Relaxed structures: Fm-3m CdF2(110) on P-4m2 Ga2AsP(100) [zincblende (110)]

1 cell of CdF2(110) on 1 of Ga2AsP(100), with [1-10] along [010]; the film is strained by +3.4% and +2.9% in the plane and −3.2% along its normal. The learned potential PET-MAD placed the film on the substrate, for up to three pairs of terminations. DFT then relaxed up to 6 Å on each side of the interface, with the rest of the substrate held and the rest of the film rigid, and the same atoms of each slab alone.

The interface (6 As, 10 Cd, 20 F, 12 Ga and 6 P atoms), relaxed in r2SCAN+rVV10:
54
Lattice="3.9122 0 0 0 5.5611 0 0 0 53.76" pbc="T T F"
As 0 0.17 6.678
Ga 1.956 4.547 7.414
Ga 0.007 1.435 8.8
P 1.962 2.784 8.947
As 0.004 0.038 10.84
Ga 1.96 4.15 10.898
Ga 0 1.439 12.825
P 1.956 2.781 12.825
As 0 0 14.781
Ga 1.956 4.122 14.781
Ga 0 1.439 16.737
P 1.956 2.781 16.737
As 0 0 18.693
Ga 1.956 4.122 18.693
Ga 0 1.439 20.649
P 1.956 2.781 20.649
As 0 0 22.605
Ga 1.956 4.122 22.605
P 1.955 2.77 24.542
Ga 3.911 1.427 24.58
Ga 1.954 4.12 26.474
As 3.91 5.555 26.563
Ga 3.91 1.552 28.444
P 1.954 2.832 28.434
F 3.91 0.541 30.063
Cd 1.952 4.256 30.494
F 3.908 3.372 31.023
F 1.952 0.051 32.181
Cd 3.908 1.549 32.338
F 1.952 2.683 32.507
F 3.908 0.145 34.095
Cd 1.951 4.273 34.149
F 3.908 2.99 34.235
F 1.951 0.12 35.982
Cd 3.907 1.497 35.981
F 1.951 2.874 35.983
F 3.907 0.093 37.823
F 3.907 2.901 37.822
Cd 1.95 4.278 37.822
F 1.951 0.12 39.662
Cd 3.907 1.497 39.662
F 1.951 2.874 39.663
F 3.907 0.093 41.503
F 3.907 2.901 41.502
Cd 1.95 4.278 41.502
F 1.951 0.119 43.339
Cd 3.906 1.498 43.304
F 1.95 2.874 43.342
F 3.911 0.058 45.123
F 3.902 2.939 45.12
Cd 1.951 4.28 45.267
Cd 3.909 1.499 46.829
F 1.96 0.221 47.024
F 1.944 2.78 47.026

The strained slab of Fm-3m CdF2(110) alone (10 Cd and 20 F atoms), relaxed in r2SCAN+rVV10:
30
Lattice="3.9122 0 0 0 5.5611 0 0 0 30.24" pbc="T T F"
F 3.911 3.007 6.854
F 3.902 5.56 6.856
Cd 1.951 4.283 7.038
Cd 3.906 1.504 8.612
F 1.947 0.162 8.738
F 1.953 2.843 8.739
F 3.906 0.1 10.518
F 3.907 2.909 10.519
Cd 1.95 4.284 10.559
F 1.949 0.126 12.359
Cd 3.905 1.504 12.358
F 1.949 2.88 12.36
F 3.905 0.099 14.2
F 3.905 2.907 14.199
Cd 1.949 4.284 14.198
F 1.949 0.126 16.039
Cd 3.905 1.504 16.038
F 1.949 2.88 16.04
F 3.905 0.099 17.88
F 3.905 2.907 17.879
Cd 1.949 4.284 17.878
F 1.949 0.125 19.716
Cd 3.904 1.505 19.681
F 1.948 2.88 19.718
F 3.91 0.064 21.5
F 3.901 2.945 21.497
Cd 1.949 4.287 21.643
Cd 3.907 1.505 23.206
F 1.959 0.227 23.4
F 1.942 2.786 23.402

The interface (6 As, 10 Cd, 20 F, 12 Ga and 6 P atoms), relaxed in r2SCAN+rVV10:
54
Lattice="3.9122 0 0 0 5.5611 0 0 0 53.76" pbc="T T F"
P 1.956 2.947 6.648
Ga 3.911 1.808 7.189
Ga 1.962 4.116 8.716
As 0.005 5.553 8.76
Ga 0.002 1.444 10.73
P 1.958 2.796 10.717
As 0 0 12.678
Ga 1.956 4.122 12.678
Ga 0 1.439 14.634
P 1.956 2.781 14.634
As 0 0 16.59
Ga 1.956 4.122 16.59
Ga 0 1.439 18.546
P 1.956 2.781 18.546
As 0 0 20.502
Ga 1.956 4.122 20.502
Ga 0 1.439 22.458
P 1.956 2.781 22.458
As 3.91 0.005 24.417
Ga 1.954 4.126 24.419
Ga 3.909 1.437 26.38
P 1.952 2.781 26.384
Ga 1.951 4.252 28.244
As 3.908 0.07 28.374
F 1.951 3.239 29.869
Cd 3.903 1.562 30.482
F 1.947 0.631 30.984
F 3.903 2.976 32.141
Cd 1.947 4.451 32.34
F 3.903 0.046 32.521
F 1.946 3.05 34.087
F 1.946 0.34 34.237
Cd 3.902 1.628 34.151
F 3.902 0.229 35.984
F 3.902 3.037 35.983
Cd 1.946 4.414 35.982
F 1.946 0.256 37.823
Cd 3.902 1.633 37.822
F 1.946 3.01 37.824
F 3.902 0.229 39.664
F 3.902 3.037 39.663
Cd 1.946 4.414 39.663
F 1.946 0.256 41.503
Cd 3.902 1.633 41.503
F 1.946 3.01 41.504
F 3.901 0.229 43.342
F 3.903 3.036 43.34
Cd 1.945 4.415 43.305
F 1.941 0.294 45.121
F 1.95 2.975 45.124
Cd 3.902 1.636 45.268
Cd 1.948 4.416 46.83
F 3.895 0.136 47.026
F 3.912 3.137 47.025
